Relaxed point defects in Sc2O2S (P63/mmc)

Each is one defect in a periodic cell, named by the atoms that it adds and removes. Nearby atoms may have rearranged, and its site needn't be the most stable one. Unless it was free, the lattice is the bulk crystal's, which may come from another functional.

One O vacancy (O35S18Sc36, charge +2), loosely relaxed in r2SCAN:
89
Lattice="10.5846 0 0 5.2923 9.1665 0 0 0 12.5433" pbc="T T T"
O 3.562 2.019 0.818
O 7.024 2.019 0.817
O 5.293 5.093 0.817
O 8.822 5.129 0.816
O 12.35 5.128 0.818
O 7.09 8.129 0.817
O 10.586 8.148 0.811
O 14.082 8.127 0.817
Sc 5.293 1.012 1.333
Sc 3.534 4.076 1.343
Sc 7.05 4.076 1.342
Sc 5.293 7.122 1.344
Sc 8.826 7.131 1.332
Sc 12.344 7.131 1.332
Sc 1.928 0.922 1.422
Sc 8.657 0.922 1.422
Sc 10.584 4.261 1.422
S 10.586 0.072 2.997
S 8.883 3.021 2.998
S 12.291 3.021 3.005
S 5.295 3.055 3.137
S 3.53 6.111 3.137
S 7.061 6.111 3.135
S 10.585 6.141 3.145
S 8.848 9.151 3.145
S 12.326 9.153 3.142
Sc 1.766 1.019 4.93
Sc 5.294 1.027 4.934
Sc 8.82 1.017 4.93
Sc 3.542 4.08 4.923
Sc 7.042 4.082 4.925
Sc 10.587 4.073 4.929
Sc 5.294 7.11 4.924
Sc 8.812 7.123 4.936
Sc 12.359 7.124 4.934
O 3.514 2.042 5.424
O 7.074 2.044 5.423
O 10.584 2.035 5.414
O 5.293 5.091 5.45
O 8.824 5.073 5.424
O 12.348 5.076 5.424
O 10.586 8.147 5.45
O 7.042 8.159 5.423
O 14.13 8.158 5.422
O 1.764 1.019 7.074
O 5.294 1.02 7.085
O 8.823 1.019 7.074
O 3.532 4.075 7.081
O 7.055 4.075 7.082
O 10.586 4.072 7.074
O 5.294 7.126 7.081
O 8.82 7.128 7.084
O 12.351 7.129 7.084
Sc 3.531 2.042 7.604
Sc 7.057 2.043 7.605
Sc 10.586 2.037 7.569
Sc 5.294 5.093 7.626
Sc 8.818 5.091 7.604
Sc 12.355 5.091 7.604
Sc 7.054 8.145 7.603
Sc 10.587 8.149 7.608
Sc 14.119 8.145 7.604
S 3.498 0.016 9.434
S 7.088 0.016 9.433
S 1.777 3.06 9.39
S 5.293 3.051 9.419
S 8.809 3.06 9.389
S 7.059 6.112 9.42
S 10.585 6.076 9.434
S 14.111 6.112 9.419
S 5.292 9.15 9.388
Sc 10.587 2.036 10.963
Sc 3.52 2.042 11.215
Sc 7.069 2.042 11.215
Sc 5.294 5.093 11.203
Sc 8.824 5.081 11.213
Sc 12.35 5.081 11.215
Sc 10.586 8.148 11.19
Sc 7.049 8.154 11.215
Sc 14.124 8.155 11.215
O 5.294 1.021 11.712
O 3.516 4.066 11.736
O 7.071 4.066 11.735
O 5.293 7.145 11.736
O 8.819 7.126 11.711
O 12.353 7.127 11.712
O 1.606 1.109 11.874
O 8.981 1.11 11.875
O 10.586 3.889 11.873

One O vacancy (O35S18Sc36, charge +1, atomic moments summing to 0.5 μB), loosely relaxed in r2SCAN:
89
Lattice="10.5846 0 0 5.2923 9.1665 0 0 0 12.5433" pbc="T T T"
O 3.545 2.027 0.814
O 7.04 2.027 0.815
O 5.294 5.092 0.814
O 8.822 5.111 0.814
O 12.349 5.111 0.814
O 7.075 8.139 0.814
O 10.586 8.148 0.811
O 14.097 8.138 0.815
Sc 5.292 1.016 1.332
Sc 3.529 4.073 1.338
Sc 7.056 4.073 1.338
Sc 5.292 7.128 1.339
Sc 8.823 7.129 1.332
Sc 12.347 7.129 1.333
Sc 1.837 0.975 1.385
Sc 8.749 0.975 1.385
Sc 10.584 4.157 1.385
S 10.586 0.035 3.07
S 8.851 3.038 3.071
S 12.323 3.039 3.073
S 5.295 3.057 3.136
S 3.532 6.11 3.136
S 7.057 6.11 3.134
S 10.587 6.12 3.135
S 8.831 9.162 3.135
S 12.342 9.162 3.134
Sc 1.765 1.018 4.926
Sc 5.293 1.022 4.931
Sc 8.821 1.017 4.926
Sc 3.535 4.076 4.925
Sc 7.05 4.077 4.926
Sc 10.586 4.073 4.925
Sc 5.294 7.119 4.926
Sc 8.817 7.126 4.93
Sc 12.354 7.126 4.93
O 3.523 2.039 5.439
O 7.065 2.04 5.439
O 10.585 2.036 5.433
O 8.823 5.083 5.439
O 12.349 5.084 5.439
O 7.051 8.152 5.439
O 14.121 8.152 5.439
O 5.293 5.091 5.452
O 10.586 8.147 5.451
O 1.765 1.019 7.082
O 5.294 1.018 7.088
O 8.822 1.018 7.082
O 3.53 4.074 7.085
O 7.057 4.075 7.085
O 10.586 4.073 7.081
O 5.293 7.128 7.085
O 8.822 7.13 7.087
O 12.349 7.129 7.088
Sc 3.53 2.04 7.611
Sc 7.058 2.04 7.611
Sc 10.586 2.037 7.588
Sc 5.294 5.093 7.622
Sc 8.82 5.092 7.611
Sc 12.353 5.092 7.611
Sc 7.056 8.147 7.611
Sc 10.587 8.148 7.613
Sc 14.117 8.147 7.611
S 3.511 0.009 9.423
S 7.075 0.009 9.423
S 1.773 3.058 9.392
S 5.293 3.053 9.412
S 8.813 3.058 9.391
S 3.528 6.111 9.412
S 7.058 6.111 9.413
S 10.585 6.09 9.423
S 5.292 9.156 9.391
Sc 10.586 2.037 11.042
Sc 3.522 2.04 11.208
Sc 7.066 2.04 11.208
Sc 5.295 5.092 11.196
Sc 8.825 5.084 11.207
Sc 12.349 5.084 11.207
Sc 10.586 8.147 11.193
Sc 7.052 8.154 11.207
Sc 14.122 8.153 11.209
O 5.293 1.02 11.713
O 3.522 4.069 11.726
O 7.065 4.069 11.726
O 5.294 7.137 11.726
O 8.819 7.128 11.713
O 12.352 7.127 11.713
O 1.666 1.075 11.805
O 8.921 1.075 11.806
O 10.586 3.957 11.806

One S vacancy (O36S17Sc36, charge +1, atomic moments summing to 0.4 μB), relaxed in r2SCAN:
89
Lattice="10.5846 0 0 5.2923 9.1665 0 0 0 12.5433" pbc="T T T"
O 3.539 2.04 0.806
O 7.048 2.039 0.807
O 5.294 5.078 0.807
O 8.819 5.089 0.831
O 12.352 5.088 0.829
O 10.585 8.149 0.829
O 10.586 1.981 0.859
O 7.012 8.171 0.858
O 14.158 8.17 0.856
Sc 1.803 1.036 1.304
Sc 5.293 1.018 1.339
Sc 8.786 1.036 1.302
Sc 3.531 4.071 1.338
Sc 7.056 4.07 1.336
Sc 10.584 4.066 1.35
Sc 5.294 7.084 1.301
Sc 8.817 7.129 1.349
Sc 12.353 7.128 1.349
S 3.499 0.002 3.135
S 7.092 0.001 3.134
S 1.755 3.023 3.133
S 8.834 3.022 3.134
S 5.294 3.053 3.135
S 3.55 6.136 3.134
S 7.038 6.134 3.134
S 10.587 6.109 3.135
Sc 5.294 1.017 4.93
Sc 3.53 4.07 4.931
Sc 7.057 4.07 4.933
Sc 10.585 4.064 4.919
Sc 8.816 7.128 4.92
Sc 12.354 7.128 4.92
Sc 1.803 1.036 4.965
Sc 8.785 1.036 4.967
Sc 5.294 7.083 4.967
O 10.586 1.98 5.41
O 8.82 5.088 5.438
O 12.352 5.088 5.44
O 10.585 8.148 5.44
O 7.012 8.171 5.411
O 14.159 8.17 5.413
O 3.54 2.039 5.463
O 7.049 2.039 5.462
O 5.294 5.077 5.462
O 1.775 1.021 7.095
O 5.294 1.012 7.093
O 8.813 1.021 7.096
O 3.526 4.074 7.094
O 7.061 4.073 7.093
O 10.585 4.054 7.066
O 5.293 7.115 7.096
O 8.807 7.135 7.066
O 12.364 7.134 7.067
Sc 3.534 2.038 7.628
Sc 7.054 2.037 7.628
Sc 10.587 2.033 7.613
Sc 5.294 5.085 7.629
Sc 8.82 5.089 7.61
Sc 12.353 5.088 7.609
Sc 7.056 8.147 7.613
Sc 10.586 8.15 7.609
Sc 14.116 8.146 7.613
S 5.293 3.051 9.406
S 8.828 3.053 9.406
S 12.344 3.053 9.406
S 7.062 6.111 9.406
S 10.584 6.108 9.406
S 14.108 6.111 9.406
S 5.292 9.164 9.406
S 8.82 9.156 9.406
S 12.351 9.156 9.405
Sc 3.535 2.037 11.184
Sc 7.054 2.037 11.184
Sc 10.587 2.033 11.2
Sc 5.294 5.084 11.183
Sc 8.82 5.089 11.203
Sc 12.353 5.089 11.204
Sc 7.056 8.147 11.199
Sc 10.587 8.149 11.204
Sc 14.116 8.146 11.2
O 1.775 1.021 11.717
O 5.294 1.012 11.719
O 8.813 1.021 11.716
O 3.526 4.073 11.719
O 7.061 4.073 11.719
O 10.586 4.054 11.747
O 5.294 7.115 11.716
O 8.807 7.135 11.746
O 12.364 7.134 11.745

One interstitial S atom (O36S19Sc36, charge -1, atomic moments summing to 0.9 μB), loosely relaxed in r2SCAN:
91
Lattice="10.5846 0 0 5.2923 9.1665 0 0 0 12.5433" pbc="T T T"
O 8.809 5.087 0.816
O 12.373 5.118 0.81
O 14.02 8.099 0.813
O 10.619 8.158 0.81
O 3.543 2.047 0.865
O 6.995 2.072 0.856
O 10.594 2.296 0.898
O 5.292 5.024 0.856
O 7.281 8.023 0.897
Sc 8.812 1.093 1.332
Sc 5.352 7.087 1.332
Sc 12.342 7.127 1.334
Sc 1.778 1.027 1.413
Sc 5.287 1.019 1.359
Sc 3.526 4.071 1.358
Sc 7.056 4.075 1.358
Sc 10.595 4.182 1.36
Sc 8.919 7.087 1.359
S 7.067 0.012 3.141
S 3.543 6.117 3.14
S 0.007 0.005 3.176
S 3.55 0.005 3.172
S 1.779 3.073 3.172
S 5.289 3.054 3.18
S 8.812 3.074 3.168
S 7.068 6.096 3.168
S 10.609 6.126 3.175
Sc 1.763 1.018 4.938
Sc 5.291 1.02 4.931
Sc 8.822 1.022 4.924
Sc 3.528 4.072 4.931
Sc 7.054 4.073 4.93
Sc 10.587 4.071 4.934
Sc 5.296 7.129 4.925
Sc 8.819 7.133 4.935
Sc 12.358 7.135 4.927
O 3.525 2.035 5.468
O 7.057 2.033 5.462
O 10.585 2.038 5.461
O 5.288 5.096 5.462
O 8.826 5.096 5.459
O 12.352 5.099 5.454
O 7.057 8.148 5.461
O 10.591 8.148 5.454
O 14.118 8.151 5.451
O 1.759 1.016 7.088
O 5.286 1.02 7.085
O 8.819 1.02 7.078
O 3.525 4.069 7.085
O 7.051 4.072 7.08
O 10.589 4.072 7.077
O 5.292 7.129 7.079
O 8.82 7.135 7.078
O 12.352 7.132 7.071
Sc 3.519 2.033 7.612
Sc 7.057 2.035 7.605
Sc 10.581 2.038 7.615
Sc 5.29 5.096 7.606
Sc 8.822 5.095 7.61
Sc 12.348 5.095 7.609
Sc 7.054 8.146 7.616
Sc 10.586 8.148 7.609
Sc 14.114 8.15 7.601
S 5.268 3.042 9.363
S 12.333 3.049 9.398
S 8.81 3.07 9.369
S 7.064 6.095 9.369
S 10.587 6.114 9.357
S 14.098 6.096 9.366
S 8.808 9.156 9.396
S 12.329 9.163 9.366
S 15.869 9.164 9.363
Sc 14.099 8.141 11.124
Sc 3.535 2.041 11.203
Sc 6.958 2.082 11.177
Sc 10.525 2.081 11.206
Sc 5.281 4.986 11.177
Sc 8.821 5.093 11.178
Sc 12.351 5.097 11.178
Sc 7.063 8.075 11.207
Sc 10.589 8.149 11.178
O 8.596 1.147 11.641
O 5.287 6.872 11.641
O 5.258 1.01 11.727
O 1.857 1.069 11.723
O 3.503 4.049 11.726
O 7.068 4.081 11.72
O 10.584 4.144 11.682
O 8.881 7.095 11.681
O 12.334 7.121 11.672
S 10.583 0.001 12.542

One interstitial Sc atom (O36S18Sc37, charge +2, atomic moments summing to 0.8 μB), loosely relaxed in r2SCAN:
91
Lattice="10.5846 0 0 5.2923 9.1665 0 0 0 12.5433" pbc="T T T"
O 7.076 2.037 0.78
O 10.563 2.033 0.781
O 5.307 5.105 0.78
O 8.825 5.094 0.768
O 12.321 5.112 0.775
O 7.045 8.124 0.78
O 10.592 8.113 0.775
O 14.112 8.145 0.823
O 3.529 2.035 0.989
Sc 1.643 0.943 1.229
Sc 5.404 0.933 1.219
Sc 3.513 4.21 1.215
Sc 8.818 1.016 1.333
Sc 7.1 4.096 1.268
Sc 10.552 4.09 1.282
Sc 5.291 7.124 1.333
Sc 8.821 7.092 1.284
Sc 12.348 7.126 1.332
S 0.009 0.002 3.131
S 7.044 0.002 3.131
Sc 3.612 2.109 3.133
S 8.833 3.061 3.131
S 5.56 3.2 3.131
S 12.146 3.153 3.131
S 3.527 6.094 3.131
S 7.072 6.117 3.13
S 10.58 6.109 3.131
S 8.812 8.96 3.132
Sc 8.818 1.016 4.929
Sc 5.291 7.123 4.929
Sc 12.349 7.126 4.93
Sc 1.644 0.943 5.035
Sc 5.405 0.931 5.045
Sc 7.1 4.096 4.994
Sc 10.552 4.089 4.979
Sc 3.514 4.21 5.046
Sc 8.82 7.092 4.977
O 3.53 2.034 5.275
O 14.113 8.145 5.438
O 7.076 2.036 5.483
O 10.563 2.033 5.482
O 5.308 5.105 5.483
O 8.825 5.093 5.494
O 12.321 5.112 5.487
O 7.046 8.124 5.481
O 10.592 8.111 5.486
O 1.783 1.026 7.095
O 5.274 1.025 7.108
O 8.82 1.01 7.1
O 3.527 4.052 7.111
O 7.063 4.075 7.122
O 10.581 4.069 7.119
O 5.287 7.129 7.1
O 8.818 7.126 7.118
O 12.355 7.131 7.103
Sc 3.53 2.037 7.646
Sc 7.071 2.037 7.641
Sc 10.571 2.036 7.64
Sc 5.302 5.101 7.642
Sc 8.823 5.092 7.649
Sc 12.337 5.102 7.644
Sc 7.051 8.132 7.64
Sc 10.59 8.13 7.644
Sc 14.114 8.146 7.614
S 3.525 0.003 9.403
S 1.767 3.044 9.402
S 5.289 3.049 9.402
S 8.822 3.046 9.402
S 3.527 6.106 9.402
S 7.053 6.111 9.402
S 10.585 6.109 9.402
S 5.295 9.165 9.402
S 12.346 9.164 9.402
Sc 3.531 2.036 11.16
Sc 7.07 2.036 11.164
Sc 10.571 2.035 11.165
Sc 5.302 5.1 11.163
Sc 8.824 5.091 11.156
Sc 12.338 5.102 11.16
Sc 7.051 8.132 11.164
Sc 10.591 8.129 11.16
Sc 14.114 8.146 11.191
O 1.783 1.026 11.711
O 5.275 1.025 11.698
O 8.82 1.01 11.705
O 3.527 4.051 11.694
O 7.064 4.074 11.684
O 10.581 4.068 11.686
O 5.287 7.128 11.705
O 8.818 7.126 11.687
O 12.356 7.13 11.701

O in place of one Sc atom (O37S18Sc35, charge +1), loosely relaxed in r2SCAN:
90
Lattice="10.5846 0 0 5.2923 9.1665 0 0 0 12.5433" pbc="T T T"
O 3.507 2.035 0.847
O 7.059 2.032 0.839
O 10.574 2.035 0.821
O 5.275 5.089 0.846
O 8.819 5.079 0.838
O 12.334 5.078 0.846
O 10.576 8.146 0.835
O 7.047 8.155 0.834
O 14.102 8.155 0.833
Sc 5.28 1.024 1.348
Sc 8.823 1.021 1.332
Sc 12.342 7.119 1.346
Sc 1.744 1.016 1.358
Sc 3.52 4.072 1.366
Sc 7.046 4.074 1.362
Sc 10.572 4.062 1.36
Sc 5.284 7.129 1.36
Sc 8.806 7.122 1.353
S 10.573 0.004 3.144
S 5.291 3.049 3.119
S 7.041 6.102 3.111
S 14.099 6.116 3.123
S 12.312 9.147 3.117
S 8.819 9.157 3.15
S 8.828 3.042 3.164
S 12.292 3.024 3.207
S 10.574 6.111 3.154
Sc 8.712 0.965 4.765
Sc 5.286 1.017 4.931
Sc 3.527 4.08 4.909
Sc 7.035 4.069 4.905
Sc 5.273 7.12 4.901
Sc 8.807 7.12 4.926
Sc 12.339 7.125 4.93
Sc 1.849 0.955 4.967
Sc 10.565 4.154 4.994
O 7.049 2.018 5.446
O 3.585 2.078 5.405
O 5.288 5.097 5.424
O 8.746 5.104 5.419
O 12.385 5.118 5.417
O 7.026 8.074 5.412
O 14.093 8.165 5.444
O 10.582 8.149 5.463
O 10.495 1.936 5.559
O 2.05 0.867 6.992
O 8.837 1.072 6.995
O 10.232 1.521 6.993
O 10.573 4.323 7.013
O 5.316 1.031 7.105
O 3.534 4.088 7.077
O 7.026 4.076 7.079
O 5.265 7.121 7.079
O 8.824 7.132 7.099
O 12.364 7.145 7.102
Sc 3.522 2.033 7.575
Sc 7.026 2.107 7.614
Sc 5.273 5.097 7.574
Sc 8.825 5.087 7.59
Sc 12.319 5.08 7.576
Sc 10.576 8.15 7.598
Sc 14.134 8.118 7.596
Sc 7.053 8.159 7.583
S 0.039 0.006 9.434
S 7.114 0.045 9.381
S 1.812 3.087 9.405
S 5.315 3.095 9.423
S 8.835 3.103 9.429
S 3.56 6.13 9.419
S 7.067 6.128 9.423
S 10.618 6.148 9.443
S 3.573 0.021 9.451
Sc 3.505 2.03 11.243
Sc 7.056 2.046 11.241
Sc 10.566 2.027 11.181
Sc 8.808 5.076 11.226
Sc 12.33 5.077 11.241
Sc 7.037 8.147 11.224
Sc 10.566 8.139 11.241
Sc 14.117 8.146 11.235
Sc 5.283 5.092 11.257
O 1.755 1.024 11.737
O 5.295 1.027 11.741
O 8.813 1.018 11.729
O 10.583 4.069 11.736
O 8.81 7.123 11.747
O 12.352 7.13 11.738
O 3.526 4.075 11.751
O 7.037 4.079 11.76
O 5.284 7.119 11.757

O in place of one Sc atom (O37S18Sc35, charge -1), loosely relaxed in r2SCAN:
90
Lattice="10.5846 0 0 5.2923 9.1665 0 0 0 12.5433" pbc="T T T"
O 3.535 2.046 0.805
O 7.07 2.027 0.796
O 5.344 5.128 0.781
O 8.843 5.107 0.819
O 12.356 5.092 0.802
O 7.084 8.158 0.821
O 10.589 8.15 0.812
O 14.109 8.166 0.795
O 10.621 2.056 0.857
Sc 5.297 1.021 1.339
Sc 3.553 4.089 1.336
Sc 7.077 4.074 1.328
Sc 12.351 7.132 1.338
Sc 5.303 7.151 1.328
Sc 1.791 1.027 1.389
Sc 8.835 1.027 1.353
Sc 10.605 4.089 1.388
Sc 8.837 7.137 1.364
S 3.532 0.009 3.126
S 7.059 0.002 3.115
S 1.788 3.07 3.113
S 5.299 3.069 3.078
S 8.811 3.062 3.098
S 3.54 6.111 3.077
S 7.061 6.113 3.092
S 10.593 6.109 3.125
S 5.294 9.156 3.098
Sc 5.266 1.02 4.902
Sc 3.536 4.079 4.906
Sc 7.045 4.082 4.891
Sc 5.293 7.118 4.89
Sc 8.816 7.126 4.898
Sc 12.337 7.106 4.902
Sc 1.722 1.047 4.993
Sc 8.829 1.023 4.972
Sc 10.588 4.022 4.995
O 10.56 2.021 5.336
O 3.546 2.083 5.404
O 6.991 2.08 5.381
O 5.296 5.099 5.416
O 8.78 5.099 5.392
O 12.395 5.084 5.406
O 7.042 8.107 5.391
O 10.579 8.144 5.419
O 14.116 8.071 5.381
O 1.948 0.91 7.037
O 8.546 0.864 7
O 10.58 4.284 7.041
O 5.243 0.991 7.068
O 3.552 4.089 7.081
O 7.051 4.081 7.069
O 5.294 7.128 7.073
O 8.822 7.131 7.059
O 12.301 7.102 7.068
Sc 7 1.998 7.511
Sc 8.847 5.091 7.523
Sc 14.05 8.125 7.512
Sc 7.069 8.174 7.521
Sc 3.487 2.036 7.593
Sc 5.297 5.098 7.583
Sc 12.326 5.058 7.593
Sc 10.567 8.138 7.589
O 10.194 1.826 9.217
S 10.372 0.054 9.286
S 8.733 2.853 9.29
S 5.355 3.068 9.413
S 7.071 6.124 9.409
S 10.566 6.092 9.441
S 3.568 6.161 9.413
S 12.304 9.14 9.439
S 8.796 9.158 9.442
S 1.911 3.131 9.48
Sc 7.059 2.011 11.211
Sc 3.564 2.07 11.19
Sc 5.329 5.117 11.187
Sc 8.854 5.125 11.238
Sc 12.394 5.103 11.188
Sc 10.591 8.15 11.19
Sc 7.108 8.158 11.242
Sc 14.091 8.167 11.209
Sc 10.7 2.094 11.305
O 1.782 1.012 11.734
O 5.3 1.018 11.733
O 8.888 1.06 11.7
O 7.115 4.067 11.694
O 10.587 4.083 11.726
O 8.823 7.128 11.747
O 12.353 7.134 11.731
O 5.316 7.192 11.688
O 3.59 4.11 11.752

O in place of one Sc atom (O37S18Sc35, charge -3), loosely relaxed in r2SCAN:
90
Lattice="10.5846 0 0 5.2923 9.1665 0 0 0 12.5433" pbc="T T T"
O 3.515 2.021 0.81
O 7.032 2.03 0.823
O 10.55 2.018 0.791
O 5.281 5.088 0.844
O 8.826 5.081 0.79
O 12.329 5.09 0.81
O 10.57 8.14 0.812
O 14.095 8.13 0.823
O 7.05 8.161 0.79
Sc 1.73 1.023 1.306
Sc 5.277 1.01 1.337
Sc 8.805 1.01 1.338
Sc 10.571 4.044 1.306
Sc 3.517 4.067 1.34
Sc 7.05 4.067 1.341
Sc 5.284 7.13 1.341
Sc 8.808 7.122 1.317
Sc 12.333 7.122 1.337
S 1.764 3.057 3.087
S 5.289 3.053 3.095
S 8.807 3.059 3.097
S 7.06 6.113 3.088
S 10.573 6.103 3.123
S 14.109 6.109 3.094
S 5.288 9.155 3.098
S 8.807 9.162 3.122
S 12.338 9.161 3.127
Sc 5.295 1.02 4.913
Sc 3.55 4.085 4.886
Sc 7.053 4.073 4.905
Sc 5.291 7.128 4.904
Sc 8.806 7.121 4.929
Sc 12.352 7.132 4.912
Sc 1.735 1.035 4.989
Sc 8.846 1.033 4.996
Sc 10.585 4.042 4.989
O 10.582 2.036 5.329
O 3.567 2.079 5.378
O 7.023 2.077 5.396
O 5.312 5.105 5.396
O 8.769 5.092 5.406
O 12.407 5.106 5.378
O 7.031 8.104 5.406
O 10.572 8.14 5.433
O 14.132 8.099 5.395
O 1.994 0.905 7.024
O 8.597 0.891 7.024
O 3.577 4.103 7.02
O 10.601 4.332 7.023
O 5.302 1.001 7.065
O 7.038 4.078 7.068
O 5.286 7.111 7.069
O 8.811 7.124 7.088
O 12.34 7.148 7.065
Sc 3.548 2.031 7.537
Sc 12.354 5.114 7.538
Sc 7.08 2.025 7.607
Sc 5.306 5.1 7.589
Sc 8.842 5.06 7.604
Sc 10.574 8.142 7.598
Sc 7.037 8.184 7.604
Sc 14.115 8.178 7.606
O 11.25 2.447 9.282
S 5.253 3.059 9.414
S 2.049 3.217 9.352
S 3.514 6.08 9.415
S 7.045 6.105 9.419
S 10.578 6.102 9.426
S 12.303 9.139 9.425
S 8.81 9.164 9.426
S 8.626 3.071 9.457
S 5.214 8.994 9.459
Sc 10.477 1.975 11.063
Sc 3.532 2.031 11.205
Sc 7.029 2.04 11.182
Sc 5.287 5.089 11.214
Sc 8.802 5.058 11.166
Sc 12.345 5.098 11.204
Sc 7.016 8.149 11.165
Sc 10.562 8.134 11.187
Sc 14.104 8.125 11.183
O 1.748 1.043 11.669
O 5.271 1.002 11.735
O 8.745 0.976 11.736
O 10.597 4.048 11.672
O 8.801 7.118 11.717
O 12.326 7.119 11.734
O 3.537 4.081 11.765
O 7.016 4.08 11.767
O 5.277 7.091 11.767

O in place of one Sc atom (O37S18Sc35, charge -5), loosely relaxed in r2SCAN:
90
Lattice="10.5846 0 0 5.2923 9.1665 0 0 0 12.5433" pbc="T T T"
O 3.57 2.05 0.819
O 7.085 2.05 0.822
O 10.612 2.054 0.799
O 8.846 5.115 0.821
O 12.381 5.122 0.82
O 7.09 8.158 0.82
O 10.619 8.168 0.821
O 14.138 8.165 0.823
O 5.317 5.108 0.852
Sc 8.859 7.15 1.347
Sc 1.788 1.033 1.352
Sc 5.321 1.035 1.356
Sc 8.863 1.042 1.356
Sc 3.555 4.089 1.365
Sc 7.086 4.08 1.36
Sc 10.61 4.087 1.352
Sc 12.376 7.146 1.356
Sc 5.313 7.153 1.36
S 0.038 0.006 3.088
S 3.56 0.02 3.119
S 7.095 0.023 3.123
S 1.813 3.083 3.081
S 5.328 3.066 3.121
S 8.844 3.086 3.091
S 3.556 6.136 3.122
S 7.079 6.123 3.097
S 10.618 6.127 3.119
Sc 3.546 4.082 4.94
Sc 7.071 4.145 4.933
Sc 5.364 7.106 4.933
Sc 8.773 7.1 4.937
Sc 1.776 1.054 5.008
Sc 10.624 4.067 5.009
Sc 5.456 0.969 5.073
Sc 8.833 1.028 5.108
Sc 12.389 7.296 5.072
O 10.648 2.073 5.273
O 3.57 2.093 5.412
O 7.114 2.235 5.409
O 8.794 5.103 5.425
O 12.422 5.098 5.412
O 7.056 8.119 5.425
O 10.429 8.057 5.399
O 14.319 8.104 5.408
O 5.309 5.101 5.458
O 12.325 9.146 6.233
O 1.966 0.902 7.047
O 10.585 4.306 7.047
O 8.997 1.128 7.143
O 3.571 4.098 7.115
O 7.069 4.11 7.138
O 5.33 7.121 7.136
O 8.827 7.133 7.135
O 5.185 1.144 7.175
O 12.406 6.97 7.176
Sc 7.189 1.942 7.533
Sc 10.73 8.23 7.511
Sc 14.089 8.315 7.527
Sc 3.462 2.066 7.63
Sc 12.341 5.019 7.631
Sc 5.32 5.109 7.648
Sc 8.862 5.093 7.634
Sc 7.076 8.183 7.634
S 7.091 0.019 9.43
S 3.57 0.006 9.466
S 1.803 3.076 9.483
S 5.323 3.08 9.468
S 8.828 3.093 9.496
S 3.566 6.124 9.469
S 7.08 6.124 9.471
S 10.611 6.144 9.465
S 5.327 9.153 9.494
Sc 10.607 2.05 11.115
Sc 3.553 2.063 11.197
Sc 7.102 2.083 11.189
Sc 5.313 5.105 11.226
Sc 8.85 5.092 11.198
Sc 12.384 5.101 11.196
Sc 7.069 8.174 11.197
Sc 10.61 8.162 11.197
Sc 14.176 8.164 11.188
O 5.332 1.031 11.742
O 8.837 1.027 11.745
O 12.38 7.156 11.742
O 1.803 1.033 11.752
O 3.566 4.095 11.777
O 7.066 4.103 11.781
O 10.618 4.1 11.751
O 5.322 7.123 11.781
O 8.855 7.149 11.751

O in place of one Sc atom (O37S18Sc35, charge -2, atomic moments summing to 0.7 μB), loosely relaxed in r2SCAN:
90
Lattice="10.5846 0 0 5.2923 9.1665 0 0 0 12.5433" pbc="T T T"
O 3.515 2.022 0.81
O 7.034 2.031 0.818
O 10.547 2.017 0.816
O 5.283 5.091 0.821
O 8.831 5.082 0.79
O 12.327 5.091 0.811
O 10.573 8.142 0.811
O 14.095 8.134 0.819
O 7.053 8.164 0.79
Sc 1.738 1.021 1.333
Sc 5.278 1.009 1.343
Sc 3.519 4.07 1.339
Sc 7.051 4.07 1.338
Sc 10.573 4.052 1.334
Sc 5.286 7.13 1.338
Sc 8.812 7.125 1.326
Sc 12.333 7.123 1.344
Sc 8.796 1.006 1.366
S 1.767 3.058 3.091
S 5.289 3.057 3.089
S 8.804 3.06 3.1
S 3.527 6.109 3.089
S 7.058 6.112 3.082
S 10.575 6.103 3.12
S 5.287 9.152 3.099
S 8.809 9.163 3.119
S 12.339 9.162 3.125
Sc 5.298 1.019 4.903
Sc 3.549 4.087 4.883
Sc 7.052 4.076 4.902
Sc 5.292 7.125 4.901
Sc 8.808 7.121 4.92
Sc 12.352 7.134 4.902
Sc 1.735 1.034 4.985
Sc 8.849 1.036 4.995
Sc 10.583 4.039 4.986
O 10.585 2.036 5.326
O 3.57 2.077 5.377
O 7.025 2.076 5.395
O 5.309 5.103 5.4
O 8.77 5.094 5.405
O 12.404 5.108 5.378
O 7.034 8.102 5.403
O 10.574 8.141 5.425
O 14.131 8.102 5.394
O 1.992 0.905 7.024
O 8.61 0.898 7.028
O 3.566 4.097 7.027
O 10.6 4.326 7.026
O 5.307 0.999 7.06
O 7.041 4.077 7.072
O 5.286 7.117 7.071
O 8.819 7.128 7.085
O 12.339 7.15 7.06
Sc 3.556 2.023 7.513
Sc 12.349 5.122 7.515
Sc 7.079 2.023 7.587
Sc 5.304 5.1 7.583
Sc 8.84 5.072 7.588
Sc 10.577 8.143 7.593
Sc 7.051 8.175 7.584
Sc 14.109 8.177 7.581
O 11.163 2.372 9.262
S 1.973 3.162 9.33
S 3.52 0.005 9.432
S 5.247 3.057 9.413
S 8.677 3.077 9.448
S 3.509 6.078 9.412
S 7.043 6.107 9.419
S 10.586 6.099 9.432
S 5.248 9.039 9.44
S 12.316 9.146 9.432
Sc 3.532 2.024 11.223
Sc 7.024 2.036 11.194
Sc 10.468 1.975 11.18
Sc 5.288 5.092 11.203
Sc 8.809 5.074 11.178
Sc 12.339 5.102 11.223
Sc 10.566 8.137 11.188
Sc 14.092 8.125 11.198
Sc 7.037 8.15 11.18
O 5.274 1.008 11.737
O 8.755 0.981 11.747
O 1.733 1.053 11.68
O 10.6 4.032 11.68
O 3.524 4.074 11.748
O 7.028 4.074 11.748
O 5.277 7.11 11.744
O 8.805 7.121 11.72
O 12.332 7.118 11.737
